Relaxed surfaces of Hf2Pt2SnGe (R3m)

Miller indices refer to the conventional cell with roughly a = 4.4 Å, c = 21.6 Å. A slab's termination, or an adsorbate's site, needn't be the most stable one. Unless it was free, the lattice is the bulk crystal's, which may come from another functional.

A (0001) slab (2 Ge, 4 Hf, 4 Pt and 2 Sn atoms), relaxed in r2SCAN+rVV10 with the first 6 atoms held:
12
Lattice="4.3994 0 0 -2.1997 3.81 0 0 0 27.5463" pbc="T T F"
Ge 2.2 1.27 11.087
Pt 0 2.54 11.965
Hf 0 0 12.85
Sn 0 2.54 14.696
Pt 0 0 15.641
Hf 2.2 1.27 16.537
Sn 0 0 7.668
Pt 2.2 1.27 8.492
Hf 0 2.54 9.315
Ge 0 0 18.264
Pt 2.2 1.27 19.206
Hf 0 2.54 19.875

A (11-20) slab (5 Ge, 10 Hf, 10 Pt and 5 Sn atoms), relaxed in r2SCAN+rVV10:
30
Lattice="7.62 0 0 2.54 7.196 0 0 0 23.7988" pbc="T T F"
Sn 7.733 5.454 7.161
Ge 2.578 1.839 7.453
Hf 5.006 3.525 7.545
Hf 0.023 0.055 7.563
Pt 5.07 6.278 7.579
Pt 7.544 2.682 7.672
Hf 3.795 0.024 9.641
Ge 6.32 1.767 9.715
Pt 3.847 2.675 9.747
Hf 1.269 3.548 9.686
Sn 3.782 5.379 9.719
Pt 8.898 6.353 9.676
Hf 7.615 0.046 11.899
Ge 2.547 1.781 11.899
Pt 7.62 2.657 11.899
Hf 5.112 3.562 11.899
Sn 7.622 5.407 11.899
Pt 5.071 6.339 11.899
Ge 6.32 1.767 14.084
Pt 3.847 2.675 14.052
Hf 1.269 3.548 14.113
Sn 3.782 5.379 14.08
Pt 8.898 6.353 14.123
Hf 3.795 0.024 14.158
Pt 7.544 2.682 16.127
Hf 0.023 0.055 16.236
Pt 5.07 6.278 16.219
Ge 2.578 1.839 16.346
Hf 5.006 3.525 16.254
Sn 7.733 5.454 16.638

A (0001) slab (2 Ge, 4 Hf, 4 Pt and 2 Sn atoms), relaxed in r2SCAN+rVV10 with the first 6 atoms held:
12
Lattice="4.3994 0 0 -2.1997 3.81 0 0 0 27.6455" pbc="T T F"
Sn 2.2 1.27 11.109
Pt 0 2.54 12.053
Hf 0 0 12.949
Ge 0 2.54 14.696
Pt 0 0 15.574
Hf 2.2 1.27 16.459
Ge 0 0 7.853
Pt 2.2 1.27 8.406
Hf 0 2.54 9.22
Sn 0 0 18.311
Pt 2.2 1.27 19.296
Hf 0 2.54 20.088

A (01-12) slab (4 Ge, 8 Hf, 8 Pt and 4 Sn atoms), relaxed in r2SCAN+rVV10 with the first 12 atoms held:
24
Lattice="4.3994 0 0 0 7.6311 0 0 0 27.5902" pbc="T T F"
Hf 2.2 1.236 11.093
Hf 0 5.135 11.122
Pt 2.2 3.867 12.022
Pt 0 7.609 11.996
Sn 0 2.553 12.905
Ge 2.2 6.359 12.901
Hf 2.2 3.867 14.715
Hf 0 7.599 14.686
Pt 0 2.599 15.614
Pt 2.2 6.341 15.588
Sn 2.2 1.285 16.497
Ge 0 5.091 16.494
Hf 0 2.519 7.637
Hf 2.2 6.393 7.603
Pt 0 5.134 8.343
Pt 2.2 1.241 8.383
Sn 2.2 3.83 9.318
Ge 0 7.619 9.315
Hf 0 2.568 18.347
Hf 2.2 6.358 18.316
Pt 0 5.075 19.095
Pt 2.2 1.319 19.197
Ge 2.2 3.833 19.68
Sn 0 0 19.982

A (10-14) slab (10 Ge, 20 Hf, 20 Pt and 10 Sn atoms), relaxed in r2SCAN+rVV10 with the first 32 atoms held:
60
Lattice="8.7988 0 0 4.3994 8.8085 0 0 0 30.6075" pbc="T T F"
Ge 4.399 0.004 12.201
Ge 8.799 0.004 12.201
Hf 2.2 2.163 12.171
Hf 6.599 2.163 12.171
Sn 4.399 4.399 12.195
Sn 8.799 4.399 12.195
Hf 6.599 6.639 12.222
Hf 10.999 6.639 12.222
Pt 4.399 2.162 13.725
Pt 8.799 2.162 13.725
Pt 4.399 6.63 13.77
Pt 8.799 6.63 13.77
Sn 2.2 2.202 15.308
Sn 6.599 2.202 15.308
Hf 4.399 4.442 15.334
Hf 8.799 4.442 15.334
Ge 6.599 6.615 15.314
Ge 10.999 6.615 15.314
Hf 4.399 8.774 15.283
Hf 8.799 8.774 15.283
Pt 6.599 8.774 16.838
Pt 10.999 8.774 16.838
Pt 6.599 4.433 16.882
Pt 10.999 4.433 16.882
Sn 4.399 0.004 18.42
Sn 8.799 0.004 18.42
Hf 2.2 2.245 18.447
Hf 6.599 2.245 18.447
Ge 4.399 4.417 18.426
Ge 8.799 4.417 18.426
Hf 6.599 6.577 18.396
Hf 10.999 6.577 18.396
Pt 4.399 2.08 7.893
Pt 8.799 6.519 7.878
Sn 6.344 6.616 8.877
Sn 11.254 6.616 8.877
Ge 2.116 2.201 9.041
Ge 6.683 2.201 9.041
Hf 8.799 4.115 9.1
Hf 4.399 4.305 9.119
Hf 8.799 0.395 9.192
Hf 8.799 8.722 9.242
Pt 2.202 4.389 10.639
Pt 6.596 4.388 10.639
Pt 6.568 8.802 10.708
Pt 11.029 8.802 10.708
Pt 4.402 2.26 19.93
Pt 8.796 2.26 19.929
Pt 4.411 6.564 19.944
Pt 8.787 6.563 19.943
Hf 4.548 0.016 21.485
Hf 8.652 0.016 21.485
Ge 6.6 1.973 21.509
Ge 2.2 2.477 21.509
Hf 4.275 4.405 21.494
Hf 8.925 4.405 21.494
Sn 6.599 6.614 21.744
Sn 10.999 6.611 21.749
Pt 2.201 0.329 22.634
Pt 6.6 4.102 22.691

A (10-14) slab (10 Ge, 20 Hf, 20 Pt and 10 Sn atoms), relaxed in r2SCAN+rVV10 with the first 32 atoms held:
60
Lattice="8.7988 0 0 4.3994 8.8085 0 0 0 30.6075" pbc="T T F"
Ge 4.399 0.004 12.201
Ge 8.799 0.004 12.201
Hf 2.2 2.163 12.171
Hf 6.599 2.163 12.171
Sn 4.399 4.399 12.195
Sn 8.799 4.399 12.195
Hf 6.599 6.639 12.222
Hf 10.999 6.639 12.222
Pt 4.399 2.162 13.725
Pt 8.799 2.162 13.725
Pt 4.399 6.63 13.77
Pt 8.799 6.63 13.77
Sn 2.2 2.202 15.308
Sn 6.599 2.202 15.308
Hf 4.399 4.442 15.334
Hf 8.799 4.442 15.334
Ge 6.599 6.615 15.314
Ge 10.999 6.615 15.314
Hf 4.399 8.774 15.283
Hf 8.799 8.774 15.283
Pt 6.599 8.774 16.838
Pt 10.999 8.774 16.838
Pt 6.599 4.433 16.882
Pt 10.999 4.433 16.882
Sn 4.399 0.004 18.42
Sn 8.799 0.004 18.42
Hf 2.2 2.245 18.447
Hf 6.599 2.245 18.447
Ge 4.399 4.417 18.426
Ge 8.799 4.417 18.426
Hf 6.599 6.577 18.396
Hf 10.999 6.577 18.396
Pt 4.399 2.101 7.921
Pt 8.799 6.522 7.852
Sn 6.357 6.621 8.871
Sn 11.241 6.621 8.871
Ge 2.098 2.191 9.034
Ge 6.701 2.191 9.034
Hf 8.799 4.17 9.093
Hf 4.399 4.359 9.114
Hf 8.799 0.301 9.166
Hf 8.799 8.721 9.247
Pt 2.197 4.384 10.636
Pt 6.602 4.384 10.636
Pt 6.565 8.806 10.709
Pt 11.032 8.806 10.709
Pt 4.401 2.26 19.927
Pt 8.797 2.26 19.927
Pt 4.412 6.565 19.946
Pt 8.786 6.565 19.946
Hf 4.547 0.022 21.479
Hf 8.651 0.022 21.479
Ge 6.599 1.968 21.505
Ge 2.2 2.479 21.508
Hf 4.272 4.402 21.487
Hf 8.927 4.401 21.487
Sn 6.599 6.613 21.763
Sn 10.998 6.614 21.763
Pt 2.2 0.327 22.639
Pt 6.599 4.1 22.69

A (01-15) slab (5 Ge, 10 Hf, 10 Pt and 5 Sn atoms), relaxed in r2SCAN+rVV10 with the first 12 atoms held:
30
Lattice="4.3994 0 0 2.1997 9.5971 0 0 0 28.535" pbc="T T F"
Hf 4.399 0.983 11.727
Pt 4.399 9.076 12.093
Ge 2.2 7.577 12.465
Hf 2.2 4.587 13.214
Pt 4.399 3.075 13.573
Sn 2.2 1.526 13.9
Hf 4.399 8.059 14.583
Pt 2.2 6.555 14.95
Ge 4.399 5.056 15.321
Hf 4.399 2.066 16.07
Pt 2.2 0.554 16.43
Sn 2.2 8.602 16.757
Hf 2.2 9.523 7.666
Sn 2.2 6.389 7.928
Pt 4.399 8.158 8.011
Hf 2.2 3.535 8.873
Pt 4.399 1.994 9.209
Ge 2.2 0.564 9.647
Hf 4.399 7.097 10.356
Pt 2.2 5.582 10.712
Sn 4.399 4.032 11.022
Hf 2.2 5.576 17.479
Pt 4.4 4.074 17.775
Ge 2.2 2.611 18.077
Hf 4.399 9.063 18.973
Pt 2.2 7.623 19.287
Sn 4.399 6.036 19.919
Hf 4.4 3.112 20.189
Pt 2.2 1.623 20.389
Ge 4.399 0.268 20.66
